Relaxed structures: Fm-3m Cs2PbCl6(110) on Pn-3m Cu2O(110)

1 cell of Cs2PbCl6(110) on 3 of Cu2O(110), with [1-10] along [1-11]; the film is strained by +0.1% and +0.1% in the plane and +0.2% along its normal. The learned potential PET-MAD placed the film on the substrate, for up to three pairs of terminations. DFT then relaxed up to 6 Å on each side of the interface, with the rest of the substrate held and the rest of the film rigid, and the same atoms of each slab alone.

The interface (30 Cl, 10 Cs, 96 Cu, 48 O and 5 Pb atoms), relaxed in r2SCAN+rVV10:
189
Lattice="4.2398 5.996 0 -8.4796 5.996 0 0 0 56" pbc="T T F"
Cu -2.422 3.002 6.65
Cu 1.818 3.002 6.65
Cu -2.422 8.998 6.65
O -4.191 3.002 7.303
O 0.049 3.002 7.303
O -6.235 6.001 7.332
O -1.995 6.001 7.332
O 2.245 6.001 7.332
O -4.191 8.998 7.303
Cu -0.877 1.411 7.461
Cu -5.115 4.595 7.465
Cu -0.875 4.595 7.465
Cu -5.117 7.407 7.461
Cu -0.877 7.407 7.461
Cu -5.115 10.591 7.465
Cu -7.337 6.001 8.779
Cu -3.097 6.001 8.779
Cu 1.143 6.001 8.779
Cu -3.316 2.997 8.966
Cu 0.923 2.997 8.966
Cu -3.316 8.993 8.966
Cu -1 1.518 10.322
O -2.087 3.004 10.345
Cu -5.236 4.486 10.317
Cu -0.996 4.486 10.317
O -8.429 6.001 10.279
O -4.189 6.001 10.279
O 0.05 6.001 10.279
Cu -5.24 7.514 10.322
Cu -1 7.514 10.322
O -6.327 9 10.345
O -2.087 9 10.345
Cu -5.236 10.482 10.317
Cu -3.18 2.998 11.801
Cu 1.06 2.998 11.801
Cu -7.42 5.996 11.801
Cu -3.18 5.996 11.801
Cu 1.06 5.996 11.801
Cu -3.18 8.994 11.801
Cu -1.06 1.499 13.3
O -4.24 2.998 13.3
O 0 2.998 13.3
Cu -5.3 4.497 13.3
Cu -1.06 4.497 13.3
Cu 3.18 4.497 13.3
O -6.36 5.996 13.3
O -2.12 5.996 13.3
O 2.12 5.996 13.3
Cu -5.3 7.495 13.3
Cu -1.06 7.495 13.3
O -4.24 8.994 13.3
Cu -3.18 2.998 14.799
Cu 1.06 2.998 14.799
Cu -7.42 5.996 14.799
Cu -3.18 5.996 14.799
Cu 1.06 5.996 14.799
Cu -3.18 8.994 14.799
O 0 0 16.298
Cu -1.06 1.499 16.298
O -2.12 2.998 16.298
O 2.12 2.998 16.298
Cu -5.3 4.497 16.298
Cu -1.06 4.497 16.298
Cu 3.18 4.497 16.298
O -4.24 5.996 16.298
O 0 5.996 16.298
Cu -5.3 7.495 16.298
Cu -1.06 7.495 16.298
O -2.12 8.994 16.298
Cu -3.18 2.998 17.797
Cu 1.06 2.998 17.797
Cu -7.42 5.996 17.797
Cu -3.18 5.996 17.797
Cu 1.06 5.996 17.797
Cu -3.18 8.994 17.797
Cu -1.06 1.499 19.296
O -4.24 2.998 19.296
O 0 2.998 19.296
Cu -5.3 4.497 19.296
Cu -1.06 4.497 19.296
Cu 3.18 4.497 19.296
O -6.36 5.996 19.296
O -2.12 5.996 19.296
O 2.12 5.996 19.296
Cu -5.3 7.495 19.296
Cu -1.06 7.495 19.296
O -4.24 8.994 19.296
Cu -3.18 2.998 20.795
Cu 1.06 2.998 20.795
Cu -7.42 5.996 20.795
Cu -3.18 5.996 20.795
Cu 1.06 5.996 20.795
Cu -3.18 8.994 20.795
O 0 0 22.294
Cu -1.06 1.499 22.294
O -2.12 2.998 22.294
O 2.12 2.998 22.294
Cu -5.3 4.497 22.294
Cu -1.06 4.497 22.294
Cu 3.18 4.497 22.294
O -4.24 5.996 22.294
O 0 5.996 22.294
Cu -5.3 7.495 22.294
Cu -1.06 7.495 22.294
O -2.12 8.994 22.294
Cu -3.18 2.998 23.793
Cu 1.06 2.998 23.793
Cu -7.42 5.996 23.793
Cu -3.18 5.996 23.793
Cu 1.06 5.996 23.793
Cu -3.18 8.994 23.793
O -2.078 6 25.246
Cu -1.043 1.494 25.271
O -4.214 3.008 25.297
O 0.019 2.99 25.29
Cu -5.274 4.503 25.27
Cu -1.038 4.49 25.286
O -6.331 6.004 25.251
O 2.146 5.984 25.254
Cu -5.277 7.505 25.281
Cu -1.03 7.506 25.271
O -4.208 8.993 25.304
Cu -5.279 10.48 25.276
Cu -7.47 5.953 26.695
Cu -3.247 6.016 26.666
Cu 1.021 6 26.712
Cu -3.182 2.985 26.827
Cu 0.966 3.005 26.876
Cu -3.217 8.981 26.866
Cu -1.205 1.455 28.096
Cu 2.968 4.446 28.148
Cu -5.496 4.5 28.121
Cu -1.169 4.47 28.113
O 4.077 5.919 28.101
O -4.435 6.018 28.059
O -0.12 6.009 28.143
Cu -1.222 7.495 28.146
Cu -5.527 7.52 28.161
O -2.171 2.966 28.315
O 1.916 3 28.403
O -2.223 8.985 28.368
Cu -3.098 5.81 29.316
Cu 1.227 6.004 29.42
Cu -7.346 6.115 29.401
Cl -1.724 5.445 30.868
Cl -5.93 6.553 30.889
Cl 2.594 5.977 31.038
Pb 0.173 8.005 32.179
Cs 0.609 3.169 32.367
Cl -1.892 9.368 33.064
Cs -3.756 6.325 33.432
Cl -2.47 3.132 33.945
Cl -0.244 6.167 33.985
Cl -7.23 6.558 34.76
Cl -5.177 9.494 34.751
Cl 0.132 3.545 36.529
Cs 2.197 6.608 36.465
Pb -6.292 8.093 36.565
Cs -2.016 9.566 36.563
Cl -4.188 6.615 36.73
Cl -3.137 3.566 38.424
Cl -7.314 6.615 38.352
Cl -0.951 6.612 38.424
Cl -5.251 9.56 38.351
Cs 0.074 3.586 40.227
Cs -4.158 6.591 40.227
Cl 2.143 6.617 40.226
Pb 0.078 8.085 40.226
Cl -1.986 9.557 40.228
Cl -3.131 3.564 42.028
Cl -0.954 6.615 42.029
Cl -7.311 6.612 42.101
Cl -5.257 9.562 42.1
Cl 0.134 3.561 43.905
Cl -4.216 6.617 43.903
Cs 2.201 6.591 43.904
Pb -6.282 8.085 43.903
Cs -2.045 9.582 43.904
Cl -7.315 6.636 45.732
Cl -5.252 9.535 45.731
Cl -3.147 3.537 45.773
Cl -0.95 6.637 45.772
Cs -0.028 3.662 47.491
Cs -4.067 6.515 47.502
Cl 2.154 6.616 47.556
Pb 0.074 8.084 47.632
Cl -2.007 9.552 47.56
Cl -3.094 3.594 49.326
Cl -0.995 6.573 49.327

The strained slab of Fm-3m Cs2PbCl6(110) alone (30 Cl, 10 Cs and 5 Pb atoms), relaxed in r2SCAN+rVV10:
45
Lattice="4.2398 5.996 0 -8.4796 5.996 0 0 0 32" pbc="T T F"
Cl -3.099 3.609 6.901
Cl -1.008 6.564 6.902
Pb 0.068 8.084 8.589
Cl 2.149 6.613 8.69
Cl -2.014 9.555 8.694
Cs -0.037 3.661 8.754
Cs -4.065 6.51 8.761
Cl -3.149 3.533 10.47
Cl -7.319 6.629 10.512
Cl -0.953 6.638 10.47
Cl -5.262 9.545 10.511
Cl 0.11 3.555 12.341
Cl -4.212 6.624 12.342
Cs 2.177 6.599 12.321
Pb -6.29 8.088 12.332
Cs -2.035 9.575 12.323
Cl -7.322 6.616 14.128
Cl -5.259 9.562 14.126
Cl -3.145 3.568 14.199
Cl -0.959 6.614 14.199
Cs 0.066 3.588 16.003
Cs -4.167 6.593 16.003
Cl 2.135 6.618 16.002
Pb 0.069 8.087 16.002
Cl -1.994 9.558 16.004
Cl -3.139 3.566 17.803
Cl -0.962 6.616 17.805
Cl -7.319 6.614 17.876
Cl -5.265 9.564 17.876
Cl 0.125 3.562 19.68
Cl -4.225 6.618 19.679
Cs 2.193 6.593 19.68
Pb -6.29 8.087 19.679
Cs -2.054 9.584 19.68
Cl -3.155 3.539 21.548
Cl -7.323 6.638 21.507
Cl -0.958 6.639 21.547
Cl -5.26 9.537 21.507
Cs -0.036 3.664 23.266
Cs -4.075 6.517 23.277
Cl 2.146 6.618 23.331
Cl -2.015 9.553 23.336
Pb 0.066 8.086 23.407
Cl -3.102 3.596 25.102
Cl -1.003 6.575 25.102
